Relaxed surfaces of Ca2TaBiO6 (R3)

Miller indices refer to the conventional cell with roughly a = 5.7 Å, c = 14.8 Å. A slab's termination, or an adsorbate's site, needn't be the most stable one. Unless it was free, the lattice is the bulk crystal's, which may come from another functional.

A (10-14) slab (4 Bi, 8 Ca, 24 O and 4 Ta atoms), relaxed in r2SCAN with the first 16 atoms held:
40
Lattice="5.8028 0 0 0 8.2642 0 0 0 26.5293" pbc="T T F"
O 5.113 4.242 11.303
O 0.481 0.435 11.468
Ta 0 2.266 11.703
Ca 0 6.373 11.738
Ca 2.901 4.091 12.038
Bi 2.901 8.151 12.138
O 4.157 2.07 12.649
O 2.062 6.169 12.693
O 1.165 2.746 13.136
O 4.431 7.138 13.393
O 2.211 0.053 14.244
O 3.382 4.509 14.41
Ta 2.901 6.34 14.645
Ca 2.901 2.183 14.68
Ca 0 8.165 14.979
Bi 0 3.961 15.079
O 4.383 7.002 7.74
O 2.184 0.092 8.675
O 3.386 4.614 8.826
Ta 3.031 6.59 8.89
Ca 2.88 2.262 8.961
Ca 0.004 8.179 9.125
Bi 5.695 4.228 9.207
O 1.068 6.098 9.621
O 4.914 2.028 9.757
O 4.016 6.941 10.436
O 1.493 3.031 10.491
O 5.02 1.975 15.591
O 1.246 6.156 15.585
O 3.967 6.976 16.19
O 1.554 3.013 16.327
O 5.101 4.116 17.238
O 0.705 0.227 17.307
Ta 0.028 2.172 17.619
Ca 0.111 6.155 17.599
Bi 2.754 7.953 17.893
Ca 2.877 3.758 18.094
O 4.176 1.821 18.385
O 2.181 6.045 18.469
O 1.162 2.583 18.974

A (01-15) slab (5 Bi, 10 Ca, 30 O and 5 Ta atoms), relaxed in r2SCAN with the first 18 atoms held:
50
Lattice="5.8028 0 0 2.9014 9.6722 0 0 0 27.2897" pbc="T T F"
O 1.165 2.468 11.449
Ta 5.803 3.972 11.598
Bi 5.803 0.198 11.762
O 4.963 5.823 12.24
O 3.382 0.585 12.537
O 1.53 4.788 12.837
Ca 2.901 6.611 12.817
Ca 2.901 2.92 13.126
O 4.157 8.51 13.546
O 5.113 3.528 13.565
O 6.967 7.789 13.962
Ta 5.803 9.292 14.111
Bi 5.803 5.519 14.276
O 2.062 1.471 14.753
O 3.382 5.905 15.05
Ca 5.803 2.259 15.331
O 4.431 0.436 15.351
Ca 2.901 8.241 15.639
O 3.34 9.315 7.581
O 4.772 3.796 7.829
Ca 5.841 5.768 7.925
Ca 5.916 1.805 8.098
O 2.191 2.485 8.546
O 7.195 7.371 8.599
O 4.215 6.84 8.925
Ta 2.972 8.292 9.041
Bi 3.178 4.21 9.082
O 4.99 0.52 9.783
O 6.248 4.937 10.084
Ca 2.883 1.198 10.243
O 4.439 9.109 10.418
Ca 5.868 7.293 10.594
O 4.087 3.253 10.977
O 8.012 7.909 11.144
O 1.403 4.026 16.092
O 5.132 8.856 16.189
O 4.272 3.608 16.622
Ta 2.913 4.906 16.648
Bi 2.911 1.198 16.741
O 0.537 1.399 17.415
O 2.347 6.846 17.431
Ca 5.85 7.75 18.001
Ca 5.971 3.732 18.397
O 4.844 5.798 18.536
O 2.312 4.551 18.573
O 7.035 9.539 18.625
Ta 5.834 0.506 18.974
O 4.045 8.665 19.274
Bi 3.081 6.398 19.404
O 5.797 1.987 20.019

A (01-12) slab (3 Bi, 6 Ca, 18 O and 3 Ta atoms), relaxed in r2SCAN with the first 10 atoms held:
30
Lattice="5.8028 0 0 0 5.8843 0 0 0 25.7887" pbc="T T F"
O 4.963 5.292 11.641
O 4.157 2.395 11.674
Ca 2.901 0.367 11.827
Ta 0 3.344 11.851
O 1.165 1.921 12.359
O 1.53 4.611 12.624
Bi 0 0.002 13.612
Ca 2.901 3.046 13.682
O 5.113 3.783 13.82
O 3.382 0.682 14.147
O 2.15 1.726 6.957
Ca 0.381 3.038 7.495
O 1.423 4.955 7.696
Ta 2.804 0.288 7.932
O 4.228 4.766 8.027
O 4.554 1.555 8.394
Bi 3.628 3.084 9.514
Ca 0.025 5.794 9.524
O 2.24 0.719 9.658
O 0.058 3.442 9.869
O 1.14 5.473 15.567
O 2.093 2.487 15.749
Ta 2.92 0.47 16.037
Ca 5.723 3.263 15.982
O 3.878 4.768 16.501
O 4.486 1.504 16.607
Ca 0.041 0.01 17.632
O 2.093 0.882 17.815
Bi 2.61 3.054 17.804
O 0.692 3.778 18.027

A (02-21) slab (5 Bi, 10 Ca, 30 O and 5 Ta atoms), relaxed in r2SCAN with the first 17 atoms held:
50
Lattice="5.8028 0 0 -2.9014 9.8187 0 0 0 27.1104" pbc="T T F"
Ta 2.901 3.151 11.934
O 4.431 4.626 12.102
O 1.256 2.215 12.173
Bi 2.901 6.198 12.462
O 0.481 7.04 12.661
O 4.066 2.073 12.993
Ca 0 0.44 13.165
O -0.84 9.31 13.4
O 2.211 4.377 13.535
Ca 0 3.65 13.721
Ta 0 7.632 14.41
O -1.645 6.696 14.649
O 1.53 9.106 14.578
Bi 2.901 0.86 14.938
O 0.481 1.702 15.137
O 1.165 6.554 15.469
Ca 2.901 4.92 15.641
Bi -0.004 6.941 7.497
O -1.306 8.48 7.921
O 1.606 2.665 8.091
Ca 2.858 0.813 8.279
O 5.086 0.432 8.547
O -0.814 5.378 8.537
Ca 2.909 4.384 8.886
O 1.562 7.388 8.944
Ta 3.024 8.642 9.538
Bi 0.282 2.082 9.634
O 1.5 0.324 9.962
O 3.451 2.611 10.186
O -1.604 7.455 10.472
Ca -0.038 5.775 10.708
O 2.022 4.84 10.881
O 2.176 9.167 11.126
Ca -0.035 9.013 11.408
O -0.805 3.984 15.87
O -0.707 8.862 16.001
Ca 2.828 8.208 16.177
Ta 0.033 2.164 16.982
O 1.589 3.746 17.008
O 4.307 1.05 17.109
O 3.617 6.244 17.344
Bi 0.023 5.214 17.436
O 1.338 1.288 17.999
Ca -0.126 9.252 18.21
O 1.755 8.005 18.349
O -0.747 3.415 18.392
Ca 2.817 3.179 18.765
Ta 3.029 6.821 19.024
O -1.303 7.764 19.574
O 2.499 5.202 19.763

A (20-25) slab (6 Bi, 12 Ca, 36 O and 6 Ta atoms), relaxed in r2SCAN with the first 24 atoms held:
60
Lattice="5.8028 0 0 -2.9014 12.7966 0 0 0 27.0582" pbc="T T F"
O 1.53 2.675 11.309
Ca 2.901 10.354 11.423
O -2.421 12.68 11.694
O 4.066 6.502 11.949
Bi 0 11.992 12.22
Ta 0 1.611 12.344
O -0.84 9.935 12.305
O -0.69 3.627 12.409
Ca 2.901 3.31 13.089
O 4.157 1.203 13.22
O 1.53 10.718 13.209
Ca 0 5.6 13.322
O 0.481 7.926 13.594
O 1.165 1.748 13.849
Bi 2.901 7.238 14.12
O 2.062 5.182 14.205
Ta 0 9.654 14.244
O -0.69 11.669 14.309
Ca 2.901 11.353 14.989
O 4.431 5.964 15.109
O -1.645 9.246 15.119
Ca 2.901 0.846 15.222
O 3.382 3.172 15.494
O 1.165 9.791 15.749
O 1.675 11.957 7.599
O -0.14 9.664 7.693
Ca 0.7 7.619 8.225
Bi 3.54 9.053 8.393
O 2.327 6.289 8.487
Ta 0.212 11.424 8.532
O 2.217 0.316 8.675
Ca -2.832 12.767 9.321
O -1.183 7.531 9.424
O -1.725 10.723 9.479
Ca 2.907 2.293 9.628
O 3.54 4.498 10.053
O 1.142 11.259 10.134
O 2.139 8.388 10.153
O 4.982 1.908 10.281
Ta 2.92 6.321 10.307
Bi -0.072 4.022 10.4
O 1.271 5.985 11.219
Ca 0.02 8.055 11.357
Ta 2.982 4.865 16.191
O 2.212 6.905 16.235
O 4.886 0.176 16.325
Bi 0.062 2.763 16.639
Ca -0.013 6.485 17.007
O 1.608 1.264 17.125
O 1.337 4.492 17.141
Ca 2.976 8.825 17.077
O -2.195 11.021 17.14
O 4.259 4.882 17.522
Bi -0.225 10.583 17.904
O -0.762 8.557 18.022
Ta -2.823 12.76 18.049
O 5.237 1.869 18.474
Ca 3.071 1.177 18.904
O 1.563 12.177 19.068
O -1.302 12.298 19.165
